Relaxed structures: Pm-3m Sr3SnO(100) on Pnma NiSi(001)

2 cells of Sr3SnO(100) on 3 of NiSi(001), with [010] along [100]; the film is strained by −0.4% and −2.7% in the plane and +1.2% along its normal. The learned potential PET-MAD placed the film on the substrate, for up to three pairs of terminations. DFT then relaxed up to 6 Å on each side of the interface, with the rest of the substrate held and the rest of the film rigid, and the same atoms of each slab alone.

The interface (30 Ni, 6 O, 30 Si, 6 Sn and 18 Sr atoms), relaxed in r2SCAN+rVV10:
90
Lattice="0 5.109 0 -9.9855 0 0 0 0 40.96" pbc="T T F"
Si -7.488 0.936 6.737
Si -4.159 0.936 6.737
Si -0.831 0.936 6.737
Ni -9.154 2.421 7.154
Ni -5.825 2.421 7.154
Ni -2.497 2.421 7.154
Ni -9.153 5.022 7.816
Ni -5.824 5.022 7.816
Ni -2.496 5.022 7.816
Si -7.489 3.463 8.291
Si -4.161 3.463 8.291
Si -0.832 3.463 8.291
Si -9.153 1.612 9.308
Si -5.825 1.612 9.308
Si -2.496 1.612 9.308
Ni -7.489 0.024 9.863
Ni -4.161 0.024 9.863
Ni -0.832 0.024 9.863
Ni -7.489 2.599 10.524
Ni -4.161 2.599 10.524
Ni -0.832 2.599 10.524
Si -9.153 4.193 11.121
Si -5.824 4.193 11.121
Si -2.496 4.193 11.121
Si -7.489 0.914 12.035
Si -4.161 0.914 12.035
Si -0.832 0.914 12.035
Ni -9.153 2.513 12.624
Ni -5.825 2.513 12.624
Ni -2.496 2.513 12.624
Ni -9.153 5.068 13.307
Ni -5.825 5.068 13.307
Ni -2.496 5.068 13.307
Si -7.489 3.469 13.895
Si -4.161 3.469 13.895
Si -0.832 3.469 13.895
Si -9.13 1.638 14.83
Si -5.825 1.625 14.823
Si -2.52 1.637 14.829
Ni -0.832 0.048 15.382
Ni -7.498 0.026 15.459
Ni -4.152 0.026 15.459
Ni -0.834 2.603 16.037
Ni -7.45 2.57 16.083
Ni -4.199 2.57 16.081
Si -9.172 4.164 16.672
Si -5.825 4.193 16.723
Si -2.478 4.165 16.673
Si -0.835 1.037 17.59
Si -7.551 0.895 17.721
Si -4.1 0.891 17.719
Ni -9.045 2.476 18.159
Ni -5.817 2.545 18.228
Ni -2.614 2.477 18.161
Ni -5.827 0.022 18.835
Ni -9.503 4.894 18.872
Ni -2.15 4.896 18.875
Si -7.533 3.828 19.249
Si -4.117 3.836 19.258
Si -0.836 3.012 19.378
Sr -8.145 1.511 21.055
Sr -3.515 1.51 21.056
Sn -0.836 4.543 21.423
Sn -5.83 4.153 21.451
Sr -0.838 1.749 23.8
O -8.321 1.691 23.87
Sr -5.831 1.696 23.928
O -3.341 1.69 23.869
Sr -8.329 4.243 23.875
Sr -3.333 4.243 23.875
Sr -8.327 1.688 26.428
Sr -3.334 1.688 26.428
Sn -5.831 4.243 26.428
Sn -0.838 4.243 26.428
O -8.327 1.688 29.024
Sr -5.831 1.688 29.024
O -3.334 1.688 29.024
Sr -0.838 1.688 29.024
Sr -8.327 4.243 29.024
Sr -3.334 4.243 29.024
Sr -8.332 1.685 31.622
Sr -3.339 1.685 31.622
Sn -5.834 4.242 31.713
Sn -0.841 4.242 31.713
O -8.333 1.682 34.075
O -3.34 1.682 34.075
Sr -8.334 4.236 34.241
Sr -3.341 4.236 34.241
Sr -5.839 1.682 34.268
Sr -0.847 1.682 34.268

The strained slab of Pm-3m Sr3SnO(100) alone (6 O, 6 Sn and 18 Sr atoms), relaxed in r2SCAN+rVV10:
30
Lattice="0 5.109 0 -9.9855 0 0 0 0 26.88" pbc="T T F"
Sr -8.325 1.654 6.896
Sr -3.332 1.654 6.896
Sn -5.828 4.208 7.332
Sn -0.836 4.208 7.332
Sr -5.829 1.654 9.635
Sr -0.836 1.654 9.634
O -8.325 1.654 9.675
O -3.332 1.654 9.675
Sr -8.325 4.208 9.657
Sr -3.332 4.208 9.657
Sr -8.324 1.655 12.251
Sr -3.332 1.655 12.251
Sn -5.828 4.209 12.251
Sn -0.835 4.209 12.251
O -8.324 1.655 14.847
Sr -5.828 1.655 14.847
O -3.332 1.655 14.847
Sr -0.835 1.655 14.847
Sr -8.324 4.209 14.847
Sr -3.332 4.209 14.847
Sr -8.329 1.651 17.445
Sr -3.336 1.651 17.445
Sn -5.831 4.208 17.536
Sn -0.838 4.208 17.536
O -8.33 1.648 19.898
O -3.337 1.648 19.898
Sr -5.836 1.648 20.091
Sr -0.844 1.648 20.091
Sr -8.331 4.202 20.064
Sr -3.338 4.202 20.064

The interface (30 Ni, 6 O, 30 Si, 6 Sn and 18 Sr atoms), relaxed in r2SCAN+rVV10:
90
Lattice="0 5.109 0 -9.9855 0 0 0 0 43.2" pbc="T T F"
Si -7.488 0.936 7.584
Si -4.159 0.936 7.584
Si -0.831 0.936 7.584
Ni -9.154 2.421 8
Ni -5.825 2.421 8
Ni -2.497 2.421 8
Ni -9.153 5.022 8.663
Ni -5.824 5.022 8.663
Ni -2.496 5.022 8.663
Si -7.489 3.463 9.138
Si -4.161 3.463 9.138
Si -0.832 3.463 9.138
Si -9.153 1.612 10.155
Si -5.825 1.612 10.155
Si -2.496 1.612 10.155
Ni -7.489 0.024 10.71
Ni -4.161 0.024 10.71
Ni -0.832 0.024 10.71
Ni -7.489 2.599 11.371
Ni -4.161 2.599 11.371
Ni -0.832 2.599 11.371
Si -9.153 4.193 11.967
Si -5.824 4.193 11.967
Si -2.496 4.193 11.967
Si -7.489 0.914 12.882
Si -4.161 0.914 12.882
Si -0.832 0.914 12.882
Ni -9.153 2.513 13.471
Ni -5.825 2.513 13.471
Ni -2.496 2.513 13.471
Ni -9.153 5.068 14.153
Ni -5.825 5.068 14.153
Ni -2.496 5.068 14.153
Si -7.489 3.469 14.742
Si -4.161 3.469 14.742
Si -0.832 3.469 14.742
Si -9.111 1.628 15.666
Si -5.869 1.628 15.667
Si -2.495 1.632 15.716
Ni -4.224 0.044 16.241
Ni -0.768 0.044 16.243
Ni -7.49 0.017 16.295
Ni -4.241 2.597 16.928
Ni -0.75 2.597 16.932
Ni -7.491 2.56 16.967
Si -2.496 4.149 17.326
Si -9.106 4.149 17.623
Si -5.872 4.148 17.621
Si -0.751 0.948 18.506
Si -4.246 0.951 18.501
Si -7.489 0.809 18.585
Ni -2.497 2.383 18.762
Ni -8.771 2.512 19.346
Ni -6.209 2.513 19.339
Ni -2.503 4.918 19.45
Si -4.218 3.371 19.613
Si -0.776 3.38 19.601
Ni -9.257 5.033 19.758
Ni -5.717 5.032 19.756
Si -7.486 3.941 20.657
Sr -2.492 1.361 22.026
Sr -7.485 1.292 22.263
O -7.485 3.765 22.424
Sr -4.889 3.875 22.588
Sr -0.096 3.873 22.585
O -2.492 3.83 22.676
Sn -9.956 1.29 24.975
Sn -5.014 1.29 24.976
Sr -7.486 3.829 25.025
Sr -2.492 3.852 25.041
Sr -7.485 1.286 27.596
Sr -2.492 1.286 27.596
Sr -9.981 3.841 27.596
O -7.485 3.841 27.596
Sr -4.989 3.841 27.596
O -2.492 3.841 27.596
Sn -9.981 1.286 30.192
Sn -4.989 1.286 30.192
Sr -7.485 3.841 30.192
Sr -2.492 3.841 30.192
Sr -7.492 1.287 32.826
Sr -2.499 1.287 32.826
O -7.49 3.84 32.834
Sr -4.993 3.845 32.842
O -2.498 3.84 32.834
Sr 0 3.845 32.842
Sn -4.997 1.288 35.273
Sn -0.004 1.288 35.273
Sr -7.49 3.841 35.651
Sr -2.497 3.841 35.651

The strained slab of Pm-3m Sr3SnO(100) alone (6 O, 6 Sn and 18 Sr atoms), relaxed in r2SCAN+rVV10:
30
Lattice="0 5.109 0 -9.9855 0 0 0 0 26.88" pbc="T T F"
Sr -9.981 3.826 6.767
Sr -4.988 3.826 6.765
Sr -7.484 1.272 6.902
Sr -2.492 1.272 6.901
O -7.484 3.826 7.01
O -2.491 3.826 7.009
Sn -9.98 1.273 9.402
Sn -4.987 1.273 9.403
Sr -7.483 3.827 9.464
Sr -2.491 3.828 9.463
Sr -7.481 1.274 12.054
Sr -2.489 1.274 12.054
Sr -9.978 3.829 12.054
O -7.481 3.829 12.054
Sr -4.985 3.829 12.054
O -2.489 3.829 12.054
Sn -9.978 1.274 14.65
Sn -4.985 1.274 14.65
Sr -7.481 3.829 14.65
Sr -2.489 3.829 14.65
Sr -7.488 1.276 17.284
Sr -2.495 1.276 17.284
Sr -9.982 3.833 17.3
O -7.487 3.829 17.292
Sr -4.989 3.833 17.3
O -2.494 3.829 17.292
Sn -4.993 1.276 19.731
Sn 0 1.276 19.731
Sr -7.487 3.83 20.109
Sr -2.494 3.83 20.109
